Relaxed structures: Cmcm CrB(111) on I4/mmm Ba2ZrS4(001)

6 cells of CrB(111) on 4 of Ba2ZrS4(001), with [11-2] along [010]; the film is strained by +1.5% and −2.3% in the plane and +0.5% along its normal. The learned potential PET-MAD placed the film on the substrate, for up to three pairs of terminations. DFT then relaxed up to 6 Å on each side of the interface, with the rest of the substrate held and the rest of the film rigid, and the same atoms of each slab alone.

The interface (72 B, 24 Ba, 72 Cr, 48 S and 12 Zr atoms), relaxed in r2SCAN+rVV10:
228
Lattice="4.9585 0 0 0 19.8339 0 0 0 48" pbc="T T F"
S 4.952 4.953 7.201
S 4.952 9.911 7.201
S 4.952 14.87 7.201
S 4.952 19.828 7.201
Ba 2.486 2.478 7.635
Ba 2.486 7.436 7.635
Ba 2.486 12.395 7.635
Ba 2.486 17.353 7.635
Zr 0.003 4.956 9.739
Zr 0.003 9.915 9.739
Zr 0.003 14.873 9.739
Zr 0.003 19.832 9.739
S 0.006 2.477 9.774
S 2.48 4.956 9.773
S 0.006 7.435 9.774
S 2.48 9.915 9.773
S 0.006 12.393 9.774
S 2.48 14.873 9.773
S 0.006 17.352 9.774
S 2.48 19.832 9.773
Ba 2.479 2.479 12.01
Ba 2.479 7.438 12.01
Ba 2.479 12.396 12.01
Ba 2.479 17.355 12.01
S 0 0 12.353
S 0 4.958 12.353
S 0 9.917 12.353
S 0 14.875 12.353
S 2.479 2.479 15.076
S 2.479 7.438 15.076
S 2.479 12.396 15.076
S 2.479 17.355 15.076
Ba 0 0 15.419
Ba 0 4.958 15.419
Ba 0 9.917 15.419
Ba 0 14.875 15.419
S 2.479 0 17.656
S 0 2.479 17.656
Zr 2.479 2.479 17.656
S 2.479 4.958 17.656
S 0 7.438 17.656
Zr 2.479 7.438 17.656
S 2.479 9.917 17.656
S 0 12.396 17.656
Zr 2.479 12.396 17.656
S 2.479 14.875 17.656
S 0 17.355 17.656
Zr 2.479 17.355 17.656
Ba 0 0 19.892
Ba 0 4.958 19.892
Ba 0 9.917 19.892
Ba 0 14.875 19.892
S 2.479 2.479 20.235
S 2.479 7.438 20.235
S 2.479 12.396 20.235
S 2.479 17.355 20.235
S 0 0 22.958
S 0 4.958 22.958
S 0 9.917 22.958
S 0 14.875 22.958
Ba 2.479 2.479 23.301
Ba 2.479 7.438 23.301
Ba 2.479 12.396 23.301
Ba 2.479 17.355 23.301
S 2.499 0.025 25.399
Zr 4.924 4.954 25.377
Zr 0 9.905 25.402
Zr 0.006 14.886 25.375
S 2.475 9.899 25.542
S 4.957 17.317 25.466
Zr 0.01 19.831 25.536
S 4.922 2.518 25.605
S 4.944 7.432 25.561
S 2.44 4.917 25.672
S 0.032 12.396 25.763
S 2.485 14.83 25.856
Ba 2.39 2.319 27.629
Ba 2.45 7.429 27.556
Ba 2.438 17.619 27.668
Ba 2.56 12.086 27.785
S 0.172 19.785 28.026
S 4.851 9.597 28.54
S 4.713 5.251 28.594
S 4.879 15.986 28.761
B 0.079 10.856 30.04
B 0.086 4.049 30.079
B 0.075 17.382 30.079
B 2.528 14.014 30.245
B 2.541 0.844 30.259
B 2.513 7.452 30.282
Cr 0.863 19.405 30.394
Cr 0.882 6.132 30.495
Cr 3.381 9.453 30.481
Cr 3.348 16.015 30.53
Cr 3.357 2.818 30.617
Cr 0.868 12.782 30.59
B 1.697 4.174 30.737
Cr 0.937 8.811 30.738
B 1.7 10.839 30.723
B 1.698 17.451 30.731
B 4.164 0.89 30.778
Cr 3.425 5.485 30.771
B 4.149 7.501 30.792
B 4.139 14.08 30.803
Cr 0.962 15.385 30.781
Cr 0.934 2.177 30.872
Cr 3.433 12.094 30.897
Cr 3.412 18.719 30.871
B 4.245 2.079 32.234
B 1.762 5.39 32.167
B 4.245 8.717 32.159
B 1.759 11.99 32.214
B 4.241 15.313 32.183
B 1.735 18.621 32.166
Cr 0.051 17.359 32.338
Cr 2.519 0.826 32.401
Cr 0.069 4.15 32.365
Cr 2.532 7.432 32.366
Cr 0.061 10.738 32.361
Cr 2.533 14.063 32.412
Cr 0.081 0.141 32.75
Cr 2.574 3.462 32.736
Cr 0.08 6.75 32.716
Cr 2.562 10.064 32.74
Cr 2.55 16.69 32.74
Cr 0.093 13.365 32.75
B 0.869 2.164 32.931
B 3.344 5.471 32.915
B 0.867 8.774 32.9
B 3.343 12.075 32.94
B 0.861 15.393 32.917
B 3.331 18.694 32.922
B 3.386 0.11 34.188
B 0.905 3.431 34.177
B 3.39 6.727 34.172
B 0.905 10.03 34.171
B 3.388 13.338 34.19
B 0.899 16.649 34.174
Cr 4.166 2.122 34.341
Cr 1.689 5.435 34.323
Cr 4.169 8.733 34.308
Cr 1.686 12.042 34.341
Cr 4.164 15.348 34.324
Cr 1.683 18.651 34.325
Cr 1.719 1.471 34.756
Cr 4.198 4.777 34.756
Cr 1.719 8.083 34.756
Cr 4.198 11.388 34.756
Cr 1.719 14.694 34.756
Cr 4.198 18 34.756
B 0.02 0.177 34.913
B 2.5 3.483 34.913
B 0.02 6.788 34.913
B 2.5 10.094 34.913
B 0.02 13.4 34.913
B 2.5 16.706 34.913
B 0.067 1.443 36.17
B 2.546 4.749 36.17
B 0.067 8.054 36.17
B 2.546 11.36 36.17
B 0.067 14.666 36.17
B 2.546 17.971 36.17
Cr 3.326 0.15 36.327
Cr 0.847 3.455 36.327
Cr 3.326 6.761 36.327
Cr 0.847 10.067 36.327
Cr 3.326 13.372 36.327
Cr 0.847 16.678 36.327
Cr 3.363 2.789 36.733
Cr 0.884 6.094 36.733
Cr 3.363 9.4 36.733
Cr 0.884 12.706 36.733
Cr 3.363 16.011 36.733
Cr 0.884 19.317 36.733
B 1.659 1.502 36.889
B 4.138 4.807 36.889
B 1.659 8.113 36.889
B 4.138 11.419 36.889
B 1.659 14.724 36.889
B 4.138 18.03 36.889
B 1.713 2.76 38.146
B 4.192 6.066 38.146
B 1.713 9.372 38.146
B 4.192 12.677 38.146
B 1.713 15.983 38.146
B 4.192 19.289 38.146
Cr 0.008 1.485 38.341
Cr 2.487 4.791 38.341
Cr 0.008 8.096 38.341
Cr 2.487 11.402 38.341
Cr 0.008 14.708 38.341
Cr 2.487 18.013 38.341
Cr 2.52 0.794 38.678
Cr 0.041 4.099 38.678
Cr 2.52 7.405 38.678
Cr 0.041 10.711 38.678
Cr 2.52 14.016 38.678
Cr 0.041 17.322 38.678
B 3.298 2.85 38.863
B 0.818 6.156 38.863
B 3.298 9.462 38.863
B 0.818 12.767 38.863
B 3.298 16.073 38.863
B 0.818 19.379 38.863
Cr 1.635 2.776 40.228
Cr 4.114 6.082 40.228
Cr 1.635 9.388 40.228
Cr 4.114 12.693 40.228
Cr 1.635 15.999 40.228
Cr 4.114 19.305 40.228
B 0.897 0.738 40.35
B 3.376 4.043 40.35
B 0.897 7.349 40.35
B 3.376 10.655 40.35
B 0.897 13.96 40.35
B 3.376 17.266 40.35
Cr 4.164 2.087 40.526
Cr 1.685 5.393 40.526
Cr 4.164 8.699 40.526
Cr 1.685 12.004 40.526
Cr 4.164 15.31 40.526
Cr 1.685 18.616 40.526
B 2.538 0.793 40.836
B 0.059 4.099 40.836
B 2.538 7.404 40.836
B 0.059 10.71 40.836
B 2.538 14.016 40.836
B 0.059 17.321 40.836

The strained slab of Cmcm CrB(111) alone (72 B and 72 Cr atoms), relaxed in r2SCAN+rVV10:
144
Lattice="4.9585 0 0 0 19.8339 0 0 0 24" pbc="T T F"
B 2.498 0.844 6.674
B 0.019 4.15 6.674
B 2.498 7.455 6.674
B 0.019 10.761 6.674
B 2.498 14.067 6.674
B 0.019 17.372 6.674
Cr 3.336 2.861 7.014
Cr 0.856 6.167 7.014
Cr 3.336 9.472 7.014
Cr 0.856 12.778 7.014
Cr 3.336 16.084 7.014
Cr 0.856 19.389 7.014
B 4.142 0.907 7.126
B 1.663 4.212 7.126
B 4.142 7.518 7.126
B 1.663 10.824 7.126
B 4.142 14.129 7.126
B 1.663 17.435 7.126
Cr 0.918 2.187 7.285
Cr 3.397 5.493 7.285
Cr 0.918 8.799 7.285
Cr 3.397 12.104 7.285
Cr 0.918 15.41 7.285
Cr 3.397 18.716 7.285
B 4.229 2.086 8.648
B 1.749 5.392 8.648
B 4.229 8.697 8.648
B 1.749 12.003 8.647
B 4.229 15.309 8.648
B 1.749 18.614 8.648
Cr 2.526 0.838 8.852
Cr 0.046 4.144 8.852
Cr 2.526 7.45 8.852
Cr 0.046 10.755 8.852
Cr 2.526 14.061 8.852
Cr 0.046 17.367 8.852
Cr 0.075 0.143 9.168
Cr 2.555 3.449 9.168
Cr 0.075 6.755 9.168
Cr 2.555 10.06 9.168
Cr 0.075 13.366 9.168
Cr 2.555 16.672 9.168
B 0.855 2.166 9.376
B 3.334 5.471 9.376
B 0.855 8.777 9.376
B 3.334 12.083 9.376
B 0.855 15.388 9.376
B 3.334 18.694 9.376
B 3.383 0.117 10.638
B 0.903 3.423 10.638
B 3.383 6.729 10.638
B 0.903 10.034 10.638
B 3.383 13.34 10.638
B 0.903 16.645 10.638
Cr 4.161 2.127 10.783
Cr 1.681 5.433 10.783
Cr 4.161 8.739 10.783
Cr 1.681 12.044 10.783
Cr 4.161 15.35 10.783
Cr 1.681 18.656 10.783
Cr 1.715 1.476 11.215
Cr 4.194 4.782 11.215
Cr 1.715 8.087 11.215
Cr 4.194 11.393 11.215
Cr 1.715 14.699 11.215
Cr 4.194 18.004 11.215
B 0.017 0.182 11.372
B 2.496 3.487 11.372
B 0.017 6.793 11.372
B 2.496 10.099 11.372
B 0.017 13.405 11.372
B 2.496 16.71 11.372
B 0.063 1.448 12.629
B 2.543 4.753 12.629
B 0.063 8.059 12.629
B 2.543 11.365 12.629
B 0.063 14.67 12.629
B 2.543 17.976 12.629
Cr 3.322 0.154 12.786
Cr 0.843 3.46 12.786
Cr 3.322 6.766 12.786
Cr 0.843 10.071 12.786
Cr 3.322 13.377 12.786
Cr 0.843 16.683 12.786
Cr 3.359 2.793 13.192
Cr 0.88 6.099 13.192
Cr 3.359 9.405 13.192
Cr 0.88 12.71 13.192
Cr 3.359 16.016 13.192
Cr 0.88 19.322 13.192
B 1.655 1.506 13.348
B 4.135 4.812 13.348
B 1.655 8.117 13.348
B 4.135 11.423 13.348
B 1.655 14.729 13.348
B 4.135 18.035 13.348
B 1.709 2.765 14.605
B 4.188 6.071 14.605
B 1.709 9.376 14.605
B 4.188 12.682 14.605
B 1.709 15.987 14.605
B 4.188 19.293 14.605
Cr 0.004 1.49 14.8
Cr 2.484 4.795 14.8
Cr 0.004 8.101 14.8
Cr 2.484 11.406 14.8
Cr 0.004 14.712 14.8
Cr 2.484 18.018 14.8
Cr 2.516 0.798 15.137
Cr 0.037 4.104 15.137
Cr 2.516 7.41 15.137
Cr 0.037 10.715 15.137
Cr 2.516 14.021 15.137
Cr 0.037 17.327 15.137
B 3.294 2.855 15.322
B 0.815 6.16 15.322
B 3.294 9.466 15.322
B 0.815 12.772 15.322
B 3.294 16.078 15.322
B 0.815 19.383 15.322
Cr 1.631 2.781 16.687
Cr 4.111 6.087 16.687
Cr 1.631 9.392 16.687
Cr 4.111 12.698 16.687
Cr 1.631 16.004 16.687
Cr 4.111 19.309 16.687
B 0.893 0.742 16.809
B 3.372 4.048 16.809
B 0.893 7.354 16.809
B 3.372 10.659 16.809
B 0.893 13.965 16.809
B 3.372 17.27 16.809
Cr 4.161 2.092 16.985
Cr 1.681 5.398 16.985
Cr 4.161 8.703 16.985
Cr 1.681 12.009 16.985
Cr 4.161 15.315 16.985
Cr 1.681 18.62 16.985
B 2.534 0.798 17.295
B 0.055 4.103 17.295
B 2.534 7.409 17.295
B 0.055 10.715 17.295
B 2.534 14.02 17.295
B 0.055 17.326 17.295
